Relaxed structures: P-3m1 Ta2C(0001) on Pn-3m SiC2N4(111)

9 cells of Ta2C(0001) on 1 of SiC2N4(111), with [2-1-10] along [10-1]; the film is strained by +0.9% and +0.9% in the plane and −0.5% along its normal. The learned potential PET-MAD placed the film on the substrate, for up to three pairs of terminations. DFT then relaxed up to 6 Å on each side of the interface, with the rest of the substrate held and the rest of the film rigid, and the same atoms of each slab alone.

The interface (47 C, 40 N, 10 Si and 54 Ta atoms), relaxed in r2SCAN+rVV10:
151
Lattice="9.3895 0 0 -4.6948 8.1316 0 0 0 44.8" pbc="T T F"
N 8.855 0.623 7.13
C 9.133 0.301 8.251
N -1.082 3.932 8.316
N 6.016 3.112 8.442
C 7.15 3.517 8.408
N 1.472 5.182 8.506
Si -0.161 5.287 8.534
N -0.875 6.764 8.534
C 2.371 4.34 8.608
N 3.306 3.602 8.657
C -0.584 7.964 8.651
N 4.302 0.99 8.754
Si 4.575 2.593 9.218
N -4.641 8.079 9.418
N 4.727 2.706 10.856
Si -4.692 8.13 11.042
N 0.006 1.569 11.713
N -3.329 7.33 11.682
N 3.333 7.343 11.688
C 0 2.711 12.073
C 4.695 2.711 12.073
C -2.347 6.776 12.073
C 2.347 6.776 12.073
N 0 3.844 12.473
N -1.366 6.21 12.473
N 1.366 6.21 12.473
Si 0 5.421 13.031
N 4.695 2.711 13.274
N 0 5.421 14.704
Si 4.695 2.711 14.947
N 3.329 1.922 15.505
N 6.061 1.922 15.505
N 4.695 4.288 15.505
C 2.347 1.355 15.906
C 7.042 1.355 15.906
C 0 5.421 15.906
C 4.695 5.421 15.906
N 1.366 0.789 16.306
N 8.024 0.789 16.306
N 4.695 6.554 16.306
Si 0 0 16.864
N 0 5.421 17.108
N 0 0 18.537
Si 0 5.421 18.781
N -1.366 4.632 19.338
N 1.366 4.632 19.338
N 0 6.998 19.338
C 0 0 19.739
C 4.695 0 19.739
C -2.347 4.066 19.739
C 2.347 4.066 19.739
N 4.654 1.192 19.86
N 6.044 3.532 20.128
N 3.312 3.523 20.207
Si 4.701 2.671 20.652
N 9.371 0.013 20.958
N -0.441 2.591 21.97
Si -0.026 0.969 22.349
N 4.843 2.264 22.252
C -0.33 3.73 22.376
N -0.264 4.892 22.729
N 1.376 7.27 23.085
N -1.598 7.397 23.072
N 1.439 1.044 23.241
Si -0.156 6.475 23.395
C 4.712 2.501 23.46
C 2.418 0.236 23.633
N 8.273 0.288 23.592
C 2.345 7.853 23.754
N 4.411 3.667 24.178
Ta 1.37 1.62 25.336
Ta 7.595 1.603 25.379
Ta 2.925 4.322 25.433
Ta -0.227 4.376 25.4
Ta 6.008 4.355 25.449
Ta 1.326 7.036 25.431
Ta -1.798 7.058 25.413
Ta 4.4 7.09 25.398
Ta 4.501 1.71 25.469
C -0.221 2.536 26.616
C -3.391 7.975 26.624
C 2.907 2.557 26.667
C 6.027 2.566 26.676
C 1.295 5.247 26.694
C -1.761 5.259 26.678
C 4.456 5.255 26.653
C -0.247 7.971 26.656
C 2.922 7.978 26.675
Ta 2.885 0.735 27.866
Ta 6.041 0.73 27.877
Ta -0.21 0.758 27.876
Ta -1.778 3.441 27.857
Ta 1.324 3.441 27.868
Ta 4.468 3.456 27.935
Ta -3.353 6.164 27.871
Ta -0.237 6.163 27.899
Ta 2.904 6.151 27.882
Ta 1.317 1.658 30.323
Ta 4.447 1.658 30.323
Ta 7.577 1.658 30.323
Ta -0.248 4.369 30.323
Ta 2.882 4.369 30.323
Ta 6.012 4.369 30.323
Ta -1.813 7.079 30.323
Ta 1.317 7.079 30.323
Ta 4.447 7.079 30.323
C -0.248 2.562 31.565
C 2.882 2.562 31.565
C 6.012 2.562 31.565
C -1.813 5.272 31.565
C 1.317 5.272 31.565
C 4.447 5.272 31.565
C -3.378 7.983 31.565
C -0.248 7.983 31.565
C 2.882 7.983 31.565
Ta -0.248 0.755 32.807
Ta 2.882 0.755 32.807
Ta 6.012 0.755 32.807
Ta -1.813 3.465 32.807
Ta 1.317 3.465 32.807
Ta 4.447 3.465 32.807
Ta -3.378 6.176 32.807
Ta -0.248 6.176 32.807
Ta 2.882 6.176 32.807
Ta 1.323 1.663 35.221
Ta 4.453 1.663 35.221
Ta 7.583 1.663 35.221
Ta -0.242 4.373 35.221
Ta 2.888 4.373 35.221
Ta 6.018 4.373 35.221
Ta -1.807 7.084 35.221
Ta 1.323 7.084 35.221
Ta 4.453 7.084 35.221
C -0.243 2.566 36.447
C 2.887 2.566 36.447
C 6.017 2.566 36.447
C -1.808 5.277 36.447
C 1.322 5.277 36.447
C 4.452 5.277 36.447
C -3.373 7.987 36.447
C -0.243 7.987 36.447
C 2.887 7.987 36.447
Ta -0.247 0.759 37.696
Ta 2.883 0.759 37.696
Ta 6.013 0.759 37.696
Ta -1.811 3.469 37.696
Ta 1.318 3.469 37.696
Ta 4.448 3.469 37.696
Ta -3.376 6.18 37.696
Ta -0.246 6.18 37.696
Ta 2.883 6.18 37.696

The strained slab of P-3m1 Ta2C(0001) alone (27 C and 54 Ta atoms), relaxed in r2SCAN+rVV10:
81
Lattice="9.3895 0 0 -4.6948 8.1316 0 0 0 25.6" pbc="T T F"
Ta 1.418 1.792 6.663
Ta 4.548 1.792 6.663
Ta 7.678 1.792 6.663
Ta -0.147 4.503 6.663
Ta 2.983 4.503 6.663
Ta 6.113 4.503 6.663
Ta -1.712 7.213 6.663
Ta 1.418 7.213 6.663
Ta 4.548 7.213 6.663
C -0.139 2.692 7.873
C 2.991 2.692 7.873
C 6.12 2.692 7.873
C -1.704 5.402 7.873
C 1.426 5.402 7.873
C 4.556 5.402 7.873
C -3.269 8.113 7.873
C -0.139 8.113 7.873
C 2.99 8.113 7.873
Ta -0.131 0.88 9.109
Ta 2.999 0.88 9.109
Ta 6.129 0.88 9.109
Ta -1.696 3.59 9.109
Ta 1.434 3.59 9.109
Ta 4.564 3.59 9.109
Ta -3.261 6.301 9.109
Ta -0.131 6.301 9.109
Ta 2.999 6.301 9.109
Ta 1.403 1.801 11.559
Ta 4.532 1.801 11.559
Ta 7.662 1.801 11.559
Ta -0.162 4.512 11.559
Ta 2.967 4.512 11.559
Ta 6.097 4.512 11.559
Ta -1.727 7.222 11.559
Ta 1.403 7.222 11.559
Ta 4.532 7.222 11.559
C -0.162 2.705 12.8
C 2.967 2.705 12.8
C 6.097 2.705 12.8
C -1.727 5.415 12.8
C 1.403 5.415 12.8
C 4.532 5.415 12.8
C -3.292 8.126 12.8
C -0.162 8.126 12.8
C 2.967 8.126 12.8
Ta -0.162 0.898 14.042
Ta 2.967 0.898 14.042
Ta 6.097 0.898 14.042
Ta -1.727 3.608 14.042
Ta 1.403 3.608 14.042
Ta 4.532 3.608 14.042
Ta -3.292 6.319 14.042
Ta -0.162 6.319 14.042
Ta 2.967 6.319 14.042
Ta 1.408 1.806 16.456
Ta 4.538 1.806 16.456
Ta 7.668 1.806 16.456
Ta -0.157 4.516 16.456
Ta 2.973 4.516 16.456
Ta 6.103 4.516 16.456
Ta -1.721 7.227 16.456
Ta 1.408 7.227 16.456
Ta 4.538 7.227 16.456
C -0.157 2.709 17.682
C 2.972 2.709 17.682
C 6.102 2.709 17.682
C -1.722 5.42 17.682
C 1.408 5.42 17.682
C 4.537 5.42 17.682
C -3.287 8.13 17.682
C -0.157 8.13 17.682
C 2.972 8.13 17.682
Ta -0.161 0.902 18.931
Ta 2.969 0.902 18.931
Ta 6.099 0.902 18.931
Ta -1.726 3.612 18.931
Ta 1.404 3.612 18.931
Ta 4.534 3.612 18.931
Ta -3.291 6.323 18.931
Ta -0.161 6.323 18.931
Ta 2.969 6.323 18.931
